Relaxed structures from a DFT study of a Si dangling bond (backed by two Si and one Ge, a centre of the Pb family) near the interface of SiO2 on Si0.75Ge0.25(001) strained to Si

They can include metastable forms and reference structures, such as a clean host or a free molecule. Learned potentials proposed many of the starting structures, and made any amorphous part.

A reaction's end (Ge20H7O69Si113, charge -1), relaxed in r2SCAN:
209
Lattice="10.8886 0 0 0 10.8886 0 0.5327 0.1803 30.2467" pbc="T T T"
O 2.822 8.204 0.145
O 8.333 2.716 0.242
Si 4.415 4.123 0.633
Si 1.666 7.108 0.596
Si 3.944 9.325 0.628
Si 1.292 1.288 0.709
Si 9.155 9.111 0.745
Si 7.256 1.572 0.76
Si 9.448 3.785 0.837
Si 7.464 7.386 0.757
Si 2.823 5.421 1.842
Si 5.59 8.21 1.939
Si 2.835 0.046 1.969
Si 8.331 5.532 1.967
Si 0.106 8.211 1.966
Si 5.691 2.778 2.052
Si 8.298 10.857 2.091
Si 0.053 2.612 2.176
Si 4.223 1.411 3.325
Si 1.51 4.077 3.315
Si 4.214 6.782 3.257
Si 1.479 9.562 3.344
Si 7.008 4.158 3.398
Si 9.71 6.814 3.376
Si 6.86 9.558 3.406
Si 9.618 1.284 3.519
Si 2.884 2.768 4.71
Ge 5.543 5.455 4.746
Si 2.88 8.179 4.653
Si 8.305 8.195 4.71
Ge 5.519 0.031 4.788
Si 8.319 2.764 4.782
Ge 0.15 5.418 4.76
Ge 0.131 10.829 4.84
Ge 1.546 6.842 6.131
Ge 6.954 6.849 6.148
Si 4.163 9.508 6.139
Ge 1.524 1.406 6.151
Ge 6.939 1.418 6.18
Si 4.199 4.085 6.159
Si 9.67 4.068 6.181
Si 9.617 9.485 6.192
Si 8.314 5.439 7.526
Si 2.877 5.454 7.545
Si 5.552 8.204 7.531
Si 11.012 8.161 7.533
Si 2.85 10.881 7.528
Si 0.133 2.736 7.562
Si 5.554 2.763 7.555
Si 8.302 10.896 7.551
Si 4.187 1.383 8.874
Si 9.646 1.381 8.925
Si 1.52 4.08 8.901
Si 6.96 4.09 8.903
Si 4.213 6.84 8.914
Si 9.665 6.798 8.888
Si 1.486 9.524 8.888
Si 6.923 9.544 8.899
Si 8.312 8.178 10.222
Si 2.885 2.743 10.276
Si 8.304 2.755 10.305
Ge 5.583 5.446 10.293
Ge 11.007 5.405 10.288
Si 2.855 8.209 10.279
Ge 5.53 10.918 10.274
Ge 11.011 10.873 10.301
Si 9.596 9.505 11.649
Ge 1.527 1.397 11.7
Ge 6.899 1.416 11.715
Si 4.221 4.077 11.694
Si 9.672 4.052 11.73
Ge 1.516 6.809 11.684
Ge 6.991 6.842 11.691
Si 4.167 9.576 11.69
Si 10.941 8.14 13.008
Si 5.568 8.24 12.992
Si 8.279 10.885 13.011
Si 10.991 2.667 13.105
Si 2.917 5.438 13.074
Si 8.343 5.439 13.098
Si 2.861 10.923 13.142
Si 5.541 2.793 13.163
Si 1.467 9.414 14.316
Si 9.745 1.126 14.387
Si 1.546 4.05 14.392
Si 4.317 6.862 14.378
Si 6.911 9.546 14.385
Si 7.009 4.112 14.505
Si 9.655 6.826 14.488
Si 4.189 1.434 14.575
Si 8.438 2.612 15.637
Si 2.874 8.16 15.686
Ge 11.107 5.443 15.793
Ge 5.8 5.705 15.85
Si 8.274 8.243 15.788
Ge 5.63 10.927 15.869
Si 3.013 2.995 15.957
Si 0.403 10.419 16.088
O 1.018 1.054 16.238
Si 10.039 3.684 16.958
Si 7.326 1.195 17.119
Si 4.196 4.626 17.092
Si 1.819 6.618 17.106
Si 4.032 9.627 17.071
H 1.277 9.73 17.142
Si 9.381 9.738 17.156
Si 0.775 2.105 17.44
O 2.295 2.703 17.473
Ge 6.975 7.161 17.488
O 3.024 5.644 17.657
O 8.364 10.932 17.669
H 3.209 10.621 17.81
H 9.565 4.067 18.296
O 6.774 2.034 18.414
O 4.985 4.013 18.385
O 1.057 7.247 18.407
O 9.795 8.897 18.528
Si 5.383 8.554 18.596
O 11.179 1.257 18.744
Si 6.292 3.41 19.107
O 7.52 4.47 19.2
Si 10.593 7.649 19.187
O 9.614 6.344 19.255
Si 8.016 6.016 19.389
O 5.966 9.837 19.475
O 4.766 7.531 19.745
Si 10.898 1.239 20.326
O 5.826 3.081 20.607
O 9.31 1.172 20.706
O 11.052 8.114 20.677
O 0.638 2.596 20.914
O 0.682 10.773 20.931
O 4.633 0.766 21.03
O 7.733 6.357 20.975
Si 5.64 10.393 20.96
O 3.234 2.947 21.249
Si 4.558 7.66 21.347
Si 4.697 2.324 21.464
O 1.577 4.961 21.618
Si 10.93 9.437 21.593
O 7.025 10.893 21.609
O 3.029 7.263 21.698
Si 8.588 0.249 21.836
Si 1.76 3.341 21.791
O 4.93 9.182 21.784
O 9.351 9.711 21.866
O 5.495 6.654 22.192
Si 6.999 6.113 22.397
Si 2.315 6.075 22.528
O 6.985 4.549 22.851
O 5.193 2.525 23
O 0.788 9.188 23.002
O 8.752 0.971 23.27
O 1.499 2.842 23.306
O 3.452 5.25 23.337
O 1.324 6.701 23.636
O 7.666 6.964 23.611
Si 6.197 3.502 23.815
H 1.969 3.255 24.036
Si 0.649 8.072 24.156
O 9.997 7.761 24.443
Si 8.096 1.218 24.715
O 7.204 2.568 24.667
O 5.338 4.375 24.879
Si 3.918 5.133 24.866
Si 8.572 7.227 24.922
O 7.197 10.809 25.141
O 2.751 4.223 25.545
O 4.046 6.591 25.538
O 1.331 8.6 25.508
O 9.322 1.456 25.744
O 8.74 5.827 25.737
O 7.957 8.372 25.904
O 5.439 8.846 25.942
H 2.8 10.596 26.034
Si 6.887 9.568 26.145
O 0.758 2.709 26.389
Si 4.538 7.677 26.636
Si 2.125 9.441 26.637
Si 2.036 3.587 26.845
Si 10.155 2.253 26.868
O 9.355 3.627 27.215
Si 8.972 5.208 27.216
O 3.24 8.418 27.265
O 3.116 2.636 27.574
O 5.29 4.169 27.642
O 6.929 10.198 27.644
O 5.39 6.85 27.75
O 1.63 4.806 27.813
O 1.084 9.977 27.757
O 10.182 6.048 27.923
O 5.372 1.462 27.961
O 7.599 5.386 28.042
O 10.346 1.207 28.098
Si 4.571 2.836 28.246
Si 6.017 5.465 28.32
Si 6.157 0.25 28.715
Si 0.58 5.553 28.787
Si 11.026 10.786 28.791
O 9.923 9.765 29.409
O 1.381 6.758 29.506
O 5.106 10.213 29.53
H 7.715 7.335 29.567
O 7.225 0.958 29.691
O 4.431 3.133 29.832
O 10.918 4.473 29.845
O 5.766 5.383 29.925
H 2.353 2.427 29.981
O 0.982 0.362 30.082

A reaction's end (Ge20H7O69Si113, charge -1), relaxed in HSE06:
209
Lattice="10.8886 0 0 0 10.8886 0 0.5327 0.1803 30.2467" pbc="T T T"
O 2.824 8.193 0.178
O 8.324 2.716 0.272
Si 4.415 4.123 0.647
Si 1.669 7.096 0.618
Si 1.293 1.269 0.721
Si 3.939 9.316 0.66
Si 7.25 1.57 0.781
Si 7.468 7.382 0.785
Si 9.159 9.111 0.764
Si 9.445 3.778 0.858
Si 2.829 5.419 1.863
Si 2.823 0.031 1.995
Si 8.329 5.525 1.988
Si 0.104 8.2 1.98
Si 5.591 8.203 1.958
Si 5.682 2.771 2.065
Si 8.296 10.853 2.105
Si 0.054 2.599 2.182
Si 4.214 1.405 3.336
Si 1.51 4.068 3.319
Si 4.213 6.779 3.273
Si 7.002 4.152 3.408
Si 9.707 6.809 3.389
Si 1.472 9.548 3.362
Si 6.861 9.552 3.416
Si 9.617 1.279 3.528
Si 2.878 2.765 4.717
Si 2.878 8.171 4.663
Si 8.304 8.191 4.717
Si 8.317 2.759 4.783
Ge 0.151 5.409 4.763
Ge 5.539 5.449 4.755
Ge 5.514 10.913 4.793
Ge 0.127 10.823 4.852
Ge 1.544 6.833 6.136
Si 4.16 9.502 6.143
Ge 1.521 1.405 6.158
Ge 6.936 1.413 6.179
Si 4.191 4.082 6.163
Si 9.667 4.061 6.18
Ge 6.95 6.845 6.154
Si 9.612 9.48 6.2
Si 5.55 2.76 7.547
Si 8.31 5.429 7.521
Si 5.546 8.2 7.533
Si 11.011 8.157 7.531
Si 2.853 10.879 7.527
Si 11.013 2.734 7.566
Si 2.874 5.45 7.551
Si 8.297 10.89 7.552
Si 4.193 1.381 8.868
Si 9.635 1.377 8.923
Si 1.516 4.073 8.9
Si 6.952 4.08 8.892
Si 4.208 6.839 8.916
Si 9.659 6.792 8.873
Si 1.488 9.524 8.877
Si 6.92 9.54 8.897
Si 8.304 8.163 10.207
Si 2.888 2.734 10.262
Si 8.289 2.749 10.298
Ge 5.575 5.432 10.282
Ge 11.007 5.418 10.274
Si 2.854 8.221 10.273
Ge 5.532 10.917 10.277
Ge 11.01 10.87 10.286
Si 9.604 9.483 11.622
Ge 1.527 1.389 11.684
Ge 6.877 1.425 11.732
Si 4.202 4.077 11.682
Si 9.655 4.064 11.692
Ge 1.522 6.815 11.671
Ge 6.979 6.833 11.677
Si 4.164 9.586 11.695
Si 11.088 2.794 13.045
Si 10.938 8.128 12.997
Si 5.56 8.229 12.979
Si 8.25 10.823 12.977
Si 2.856 5.395 13.052
Si 8.341 5.438 13.076
Si 5.484 2.785 13.179
Si 2.854 10.926 13.152
Si 9.662 1.309 14.195
Si 4.256 6.85 14.307
Si 1.433 9.435 14.325
Si 6.932 9.478 14.401
Si 1.74 3.899 14.456
Si 6.971 4.127 14.46
Si 9.685 6.782 14.476
Si 4.16 1.417 14.62
Si 8.383 2.642 15.621
Si 10.918 10.784 15.58
Ge 0.297 5.354 15.677
Si 2.831 8.118 15.665
Ge 5.736 5.703 15.796
Si 8.3 8.173 15.799
Ge 5.63 10.87 15.845
O 1.062 0.903 16.358
Si 3.504 2.479 16.668
Si 10.057 3.669 16.872
Si 4.009 9.563 17.041
Si 7.312 1.175 17.093
Si 1.825 6.523 17.066
Si 9.416 9.766 17.058
Si 4.272 4.579 17.185
H 4.359 1.593 17.537
Si 0.717 2.047 17.454
Ge 6.95 7.114 17.49
O 3.03 5.563 17.623
O 8.369 10.913 17.619
O 2.197 2.628 17.698
H 3.046 10.459 17.738
H 9.583 4.105 18.193
O 6.835 2.11 18.351
O 1.109 7.199 18.369
O 10.017 8.979 18.373
O 5.209 4.299 18.509
Si 5.363 8.54 18.598
O 10.989 1.264 18.744
Si 6.42 3.454 19.147
Si 10.668 7.696 19.12
O 9.622 6.456 19.225
O 7.704 4.437 19.321
Si 8.059 6.026 19.416
O 5.931 9.838 19.464
O 4.758 7.531 19.756
Si 10.856 1.285 20.337
O 5.9 3.013 20.599
O 11.106 8.19 20.6
O 9.292 1.238 20.796
O 0.673 2.63 20.856
O 0.672 10.833 20.936
O 4.624 0.762 21.04
O 7.767 6.393 20.995
Si 5.628 10.391 20.955
O 3.28 2.987 21.196
Si 4.721 2.326 21.441
Si 4.565 7.662 21.356
O 1.596 4.969 21.624
Si 10.937 9.475 21.556
O 7.021 10.879 21.592
Si 1.799 3.349 21.746
O 3.042 7.265 21.714
O 4.929 9.184 21.787
O 9.35 9.711 21.802
Si 8.575 0.241 21.855
O 5.519 6.672 22.197
Si 7.022 6.134 22.408
Si 2.317 6.086 22.539
O 6.986 4.571 22.859
O 5.19 2.547 22.98
O 0.767 9.2 22.971
O 1.553 2.805 23.247
O 8.73 0.883 23.322
O 3.444 5.27 23.361
O 1.306 6.724 23.619
O 7.693 6.973 23.625
Si 6.194 3.511 23.804
H 2.002 3.216 23.99
Si 0.649 8.102 24.141
O 10.007 7.799 24.479
O 7.201 2.566 24.64
Si 8.07 1.208 24.744
O 5.328 4.361 24.879
Si 3.912 5.123 24.884
Si 8.583 7.251 24.942
O 7.149 10.831 25.202
O 1.366 8.651 25.463
O 2.744 4.212 25.553
O 4.049 6.571 25.57
O 9.295 1.467 25.765
O 8.759 5.857 25.763
O 7.947 8.393 25.91
O 5.428 8.831 25.98
H 2.826 10.615 26.092
Si 6.865 9.568 26.181
O 0.752 2.697 26.396
Si 2.126 9.449 26.641
Si 4.524 7.662 26.663
Si 10.146 2.254 26.878
Si 2.026 3.579 26.85
O 9.363 3.639 27.221
Si 8.976 5.218 27.232
O 3.217 8.402 27.27
O 3.111 2.642 27.588
O 5.298 4.157 27.661
O 1.059 9.963 27.746
O 6.904 10.185 27.685
O 1.607 4.793 27.818
O 5.37 6.837 27.781
O 5.354 1.457 27.997
O 7.594 5.391 28.043
O 10.178 6.048 27.959
O 10.34 1.2 28.1
Si 4.563 2.838 28.264
Si 6.016 5.456 28.337
Si 6.142 0.248 28.749
Si 0.578 5.54 28.808
Si 11.022 10.78 28.792
O 9.927 9.766 29.431
O 1.394 6.73 29.531
H 7.723 7.322 29.597
O 5.098 10.219 29.573
O 7.213 0.959 29.716
O 4.411 3.149 29.845
O 10.914 4.468 29.869
O 5.778 5.369 29.941
H 2.384 2.407 30.014
O 0.994 0.36 30.068

A reaction's end (Ge20H7O69Si113, charge -1), relaxed in HSE06:
209
Lattice="10.8886 0 0 0 10.8886 0 0.5327 0.1803 30.2467" pbc="T T T"
O 2.825 8.196 0.171
O 8.327 2.718 0.27
Si 4.422 4.131 0.642
Si 1.668 7.101 0.61
Si 3.944 9.318 0.647
Si 1.295 1.279 0.72
Si 7.252 1.572 0.777
Si 7.471 7.386 0.781
Si 9.161 9.118 0.758
Si 9.445 3.784 0.852
Si 2.83 5.423 1.857
Si 2.826 0.033 1.985
Si 8.329 5.529 1.986
Si 0.105 8.204 1.976
Si 5.592 8.205 1.954
Si 5.685 2.775 2.062
Si 8.296 10.855 2.104
Si 0.054 2.606 2.181
Si 4.215 1.407 3.33
Si 1.512 4.071 3.318
Si 4.213 6.781 3.269
Si 7.004 4.154 3.407
Si 9.708 6.811 3.385
Si 1.475 9.55 3.356
Si 6.86 9.554 3.414
Si 9.617 1.282 3.525
Si 2.879 2.763 4.714
Si 2.878 8.172 4.661
Si 8.302 8.191 4.714
Si 8.315 2.759 4.783
Ge 0.149 5.41 4.761
Ge 5.537 5.449 4.752
Ge 0.126 10.822 4.846
Ge 5.511 10.914 4.792
Ge 1.542 6.834 6.135
Si 4.157 9.501 6.144
Ge 1.521 1.4 6.154
Ge 6.934 1.413 6.18
Si 4.192 4.079 6.162
Si 9.666 4.061 6.18
Ge 6.948 6.844 6.151
Si 9.611 9.478 6.197
Si 2.873 5.446 7.546
Si 8.306 5.429 7.521
Si 5.544 8.197 7.533
Si 11.006 8.154 7.532
Si 2.845 10.873 7.53
Si 8.293 10.886 7.55
Si 11.012 2.728 7.561
Si 5.548 2.759 7.552
Si 4.184 1.378 8.866
Si 9.636 1.372 8.919
Si 1.513 4.07 8.894
Si 6.949 4.085 8.899
Si 4.204 6.833 8.914
Si 9.652 6.791 8.878
Si 1.477 9.516 8.886
Si 6.917 9.536 8.897
Si 8.297 8.16 10.214
Si 2.88 2.733 10.261
Si 8.291 2.744 10.292
Ge 5.572 5.438 10.292
Ge 11.004 5.408 10.271
Si 2.849 8.207 10.275
Ge 5.519 10.908 10.271
Ge 10.992 10.86 10.295
Si 9.588 9.473 11.644
Ge 1.539 1.365 11.678
Ge 6.877 1.419 11.708
Si 4.208 4.06 11.684
Si 9.649 4.063 11.696
Ge 1.507 6.805 11.674
Ge 6.973 6.839 11.695
Si 4.16 9.568 11.692
Si 11.032 2.714 13.03
Si 2.915 5.441 13.048
Si 10.94 8.126 13.015
Si 5.553 8.235 13.003
Si 8.197 10.806 12.98
Si 8.33 5.432 13.085
Si 2.855 10.902 13.15
Si 5.505 2.772 13.166
Si 9.602 1.268 14.214
Si 1.452 9.409 14.346
Si 1.55 4.066 14.369
Si 4.258 6.885 14.369
Si 6.96 4.131 14.474
Si 9.637 6.809 14.48
Si 6.846 9.541 14.451
Si 4.182 1.395 14.595
Si 8.343 2.625 15.639
Si 10.897 10.749 15.568
Si 2.899 8.213 15.746
Ge 11.095 5.425 15.777
Ge 5.78 5.75 15.825
Si 8.244 8.211 15.791
Si 2.996 2.989 15.921
Ge 5.481 10.83 15.987
O 1 0.954 16.271
Si 10.006 3.651 16.912
Si 7.256 1.147 17.103
Si 4.204 4.612 17.056
Si 1.833 6.603 17.074
Si 9.399 9.759 17.059
Si 3.667 9.806 17.264
Si 0.734 2.064 17.413
O 2.213 2.73 17.392
Ge 6.879 7.23 17.508
O 3.022 5.611 17.615
O 8.359 10.916 17.604
H 9.528 4.054 18.244
O 5.017 4.015 18.338
O 6.835 2.061 18.394
O 1.082 7.206 18.389
O 9.982 8.976 18.381
Si 5.201 8.641 18.542
H 4.074 1.154 18.751
O 11.164 1.285 18.756
H 3.853 1.864 18.754
Si 6.31 3.417 19.089
Si 10.625 7.683 19.121
O 7.515 4.506 19.192
O 9.575 6.438 19.166
Si 7.991 6.062 19.368
O 5.878 9.871 19.452
O 4.713 7.562 19.72
Si 10.913 1.258 20.339
O 5.827 3.06 20.577
O 11.047 8.153 20.614
O 9.332 1.19 20.732
O 0.665 2.606 20.925
O 0.703 10.791 20.93
O 7.786 6.367 20.973
Si 5.637 10.379 20.966
O 4.65 0.75 21.159
O 3.258 2.953 21.269
Si 4.565 7.654 21.323
Si 4.719 2.327 21.481
Si 10.949 9.449 21.566
O 7.056 10.853 21.554
O 1.596 4.957 21.652
O 3.046 7.256 21.717
Si 8.598 0.245 21.831
Si 1.784 3.339 21.809
O 4.963 9.155 21.795
O 9.378 9.72 21.859
O 5.52 6.634 22.134
Si 7.029 6.131 22.382
Si 2.333 6.078 22.551
O 7.023 4.576 22.864
O 5.223 2.577 23.003
O 0.805 9.168 22.967
O 8.721 0.951 23.275
O 1.523 2.827 23.318
O 3.468 5.262 23.365
O 7.679 6.99 23.601
O 1.335 6.704 23.651
Si 6.227 3.537 23.822
H 1.992 3.237 24.047
Si 0.661 8.082 24.146
O 10.011 7.779 24.451
Si 8.092 1.229 24.72
O 7.224 2.591 24.671
O 5.365 4.399 24.893
Si 3.937 5.137 24.888
Si 8.58 7.254 24.915
O 7.18 10.841 25.176
O 1.346 8.642 25.482
O 2.777 4.222 25.569
O 4.057 6.592 25.562
O 9.332 1.466 25.733
O 8.745 5.861 25.745
O 7.961 8.403 25.888
O 5.444 8.848 25.972
H 2.811 10.619 26.066
Si 6.885 9.584 26.159
O 0.768 2.712 26.396
Si 2.126 9.454 26.636
Si 4.538 7.681 26.655
Si 10.16 2.26 26.858
Si 2.042 3.589 26.856
O 9.363 3.639 27.196
Si 8.975 5.218 27.211
O 3.233 8.422 27.263
O 3.117 2.643 27.598
O 5.299 4.164 27.661
O 6.922 10.201 27.665
O 1.62 4.8 27.825
O 5.381 6.847 27.772
O 1.072 9.973 27.753
O 10.182 6.045 27.937
O 5.363 1.462 27.995
O 7.6 5.391 28.036
O 10.344 1.207 28.085
Si 4.571 2.841 28.265
Si 6.022 5.465 28.329
Si 6.154 0.25 28.737
Si 0.576 5.547 28.799
Si 11.025 10.792 28.785
O 9.931 9.778 29.428
O 1.385 6.74 29.527
H 7.727 7.324 29.594
O 5.112 10.212 29.56
O 7.219 0.958 29.714
O 4.424 3.149 29.847
O 10.908 4.478 29.863
O 5.782 5.379 29.935
H 2.391 2.422 30.021
O 0.99 0.378 30.065
